Relaxed crystal structures

NaSrLaH6 (P3), relaxed in r2SCAN:
{"group": "P3", "cell": {"a": 6.122, "c": 3.852}, "sites": [["Na", "1a", 0, 0, 0], ["Sr", "1b", "1/3", "2/3", 0.1948], ["La", "1c", "2/3", "1/3", 0.678], ["H", "3d", 0.0751, 0.6998, 0.6936], ["H", "3d", 0.4099, 0.1057, 0.1756]]}

NaGeH3 (R3m), relaxed in r2SCAN:
{"group": "R3m", "cell": {"a": 4.756, "c": 13.968}, "sites": [["Na", "3a", 0, 0, 0.8], ["Ge", "3a", 0, 0, 0.012], ["H", "9b", 0.16, 0.84, 0.0755]]}

NaGa2H7 (R-3), relaxed in r2SCAN:
{"group": "R-3", "cell": {"a": 5.269, "c": 20.001}, "sites": [["Na", "3a", 0, 0, 0], ["Ga", "6c", 0, 0, 0.4167], ["H", "3b", 0, 0, 0.5], ["H", "18f", 0.3263, 0.3734, 0.0664]]}

NaGa2H7 (R-3c), relaxed in r2SCAN:
{"group": "R-3c", "cell": {"a": 5.262, "c": 40.049}, "sites": [["Na", "6b", 0, 0, 0], ["Ga", "12c", 0, 0, 0.2084], ["H", "6a", 0, 0, 0.25], ["H", "36f", 0.0069, 0.2935, 0.1999]]}

NaGa2H7 (C2), relaxed in r2SCAN:
{"group": "C2", "cell": {"a": 8.702, "b": 9.186, "c": 5.279, "beta": 126}, "sites": [["Na", "2a", 0, 0, 0], ["Ga", "4c", 0.2178, 0.35, 0.2554], ["H", "2a", 0, 0.421, 0], ["H", "4c", 0.2142, 0.1887, 0.1597], ["H", "4c", 0.3342, 0.4563, 0.1977], ["H", "4c", 0.2498, 0.3704, 0.5778]]}

NaGa2H7 (P21/c), relaxed in r2SCAN:
{"group": "P2_1/n", "cell": {"a": 5.341, "b": 7.073, "c": 8.291, "beta": 89.42}, "sites": [["Na", "2a", 0, 0, 0], ["Ga", "4e", 0.001, 0.1993, 0.3924], ["H", "2d", 0, 0, 0.5], ["H", "4e", 0.1369, 0.139, 0.2326], ["H", "4e", 0.1531, 0.3319, 0.5052], ["H", "4e", 0.717, 0.2499, 0.3772]]}

Na2Ga3H11 (Pm), relaxed in r2SCAN:
{"group": "Pm", "cell": {"a": 4.884, "b": 10.525, "c": 5.173, "beta": 123.56}, "sites": [["Na", "2c", 0, 0.1863, 0], ["Ga", "2c", 0.2581, 0.3577, 0.6761], ["Ga", "1a", 0.6214, 0, 0.2959], ["H", "1b", 0.4413, 0.5, 0.8187], ["H", "2c", 0.2124, 0.347, 0.3543], ["H", "2c", 0.5271, 0.2672, 0.9345], ["H", "2c", -0.0614, 0.3573, 0.6764], ["H", "2c", 0.6417, 0.124, 0.477], ["H", "1a", 0.8938, 0, 0.2185], ["H", "1a", 0.2686, 0, -0.024]]}
